Relaxed structures: AlSb/In0.3125Ga0.6875As0.1875Sb0.8125 on AlSb(001)

Each layer is strained to the substrate's lattice, and an alloy is one quasirandom cell.

Bulk In0.3125Ga0.6875As0.1875Sb0.8125, strained in its (001) plane (3 As, 11 Ga, 5 In and 13 Sb atoms), relaxed in r2SCAN+rVV10:
32
Lattice="8.7186 0 0 0 8.7186 0 0 0 12.2899" pbc="T T T"
In 4.367 8.576 0.648
In 8.716 8.693 0.741
Ga 8.622 4.423 0.849
In 4.437 4.485 0.764
As 6.609 4.492 2.295
Sb 2.102 4.379 2.363
Sb 6.515 8.603 2.383
Sb 2.204 8.712 2.454
In 6.545 2.299 3.795
Ga 6.558 6.428 3.828
Ga 2.179 2.227 3.932
Ga 2.166 6.503 3.943
Sb 4.411 6.481 5.38
Sb 8.671 6.501 5.405
Sb 0.044 2.206 5.507
Sb 4.32 2.217 5.478
Ga 4.385 8.679 6.888
Ga 8.698 8.667 6.919
Ga 4.466 4.381 6.992
Ga 8.613 4.402 7.015
As 6.523 4.379 8.435
Sb 2.195 4.461 8.363
Sb 2.187 8.599 8.398
Sb 6.537 8.712 8.451
Ga 6.545 2.298 9.843
Ga 6.473 6.436 9.907
In 2.148 2.203 9.95
Ga 2.269 6.489 9.998
As 4.383 6.488 11.319
Sb 4.474 2.208 11.448
Sb 8.714 6.429 11.415
Sb 8.581 2.318 11.534

A superlattice of the two layers (24 Al, 4 As, 15 Ga, 9 In and 44 Sb atoms), relaxed in r2SCAN:
96
Lattice="8.7186 0 0 0 8.7186 0 0 0 36.9262" pbc="T T T"
Al 0.026 4.356 0.85
Al 4.361 8.699 0.78
Al 8.715 8.71 0.812
Al 4.333 4.368 0.861
Sb 6.53 0.001 2.336
Sb 2.186 8.701 2.336
Sb 2.176 4.369 2.405
Sb 6.541 4.352 2.352
Al 2.181 2.16 3.884
Al 6.536 2.174 3.883
Al 6.539 6.54 3.875
Al 2.177 6.552 3.91
Sb 4.359 2.174 5.417
Sb 8.717 2.172 5.415
Sb 4.367 6.54 5.42
Sb 8.709 6.542 5.424
Al 4.36 4.357 6.946
Al 4.362 8.717 6.949
Al 8.713 0 6.955
Al 8.715 4.356 6.95
Sb 2.182 4.36 8.481
Sb 6.534 4.359 8.487
Sb 2.181 8.717 8.475
Sb 6.535 8.718 8.481
Al 2.184 2.175 10.008
Al 6.531 2.173 10.012
Al 2.182 6.543 10.013
Al 6.533 6.545 10.017
Sb 8.717 2.172 11.527
Sb 0 6.547 11.537
Sb 4.357 2.165 11.551
Sb 4.356 6.556 11.558
Al 8.71 4.355 13.045
Al 0.004 0.006 13.075
Al 4.351 0.005 13.122
Al 4.364 4.358 13.058
Sb 6.562 0.005 14.628
Sb 2.172 4.351 14.559
Sb 6.543 4.36 14.587
Sb 2.152 0.014 14.654
Al 6.561 2.199 16.146
Al 2.154 6.496 16.117
Al 6.56 6.527 16.14
Al 2.153 2.231 16.161
Sb 4.364 2.208 17.624
Sb 4.345 6.518 17.592
Sb 8.708 2.303 17.723
Sb 0.01 6.439 17.686
In 0.05 8.716 19.283
In 4.307 8.708 19.287
In 4.433 4.381 19.37
Ga 8.657 4.391 19.368
As 6.643 4.446 20.827
Sb 2.095 4.356 20.942
Sb 6.542 8.634 20.9
Sb 2.175 0.01 21.082
Ga 6.566 6.428 22.324
In 6.577 2.289 22.369
Ga 2.157 2.234 22.539
Ga 2.171 6.49 22.507
Sb 4.43 6.481 23.91
Sb 8.661 6.497 23.94
Sb 4.331 2.219 24.026
Sb 0.04 2.206 24.106
Ga 4.392 8.678 25.427
Ga 4.473 4.386 25.53
Ga 8.695 8.652 25.474
Ga 8.607 4.414 25.569
Sb 2.199 4.466 26.899
Sb 2.193 8.595 26.935
As 6.52 4.385 26.975
Sb 6.535 8.709 26.997
Ga 6.545 2.304 28.372
Ga 6.47 6.433 28.44
In 2.149 2.204 28.485
Ga 2.275 6.489 28.534
As 4.39 6.483 29.845
Sb 8.709 6.426 29.935
Sb 4.481 2.212 29.977
Sb 8.575 2.323 30.061
In 4.388 8.571 31.448
In 8.689 8.69 31.541
In 4.439 4.489 31.581
Ga 8.615 4.43 31.665
As 6.606 4.507 33.118
Sb 2.1 4.387 33.16
Sb 6.512 8.589 33.214
Sb 2.203 8.706 33.197
In 6.533 2.305 34.594
Ga 2.185 2.199 34.669
Ga 6.562 6.422 34.685
Ga 2.164 6.532 34.709
Sb 0.071 2.19 36.243
Sb 4.366 6.492 36.193
Sb 8.716 6.515 36.23
Sb 4.287 2.213 36.252
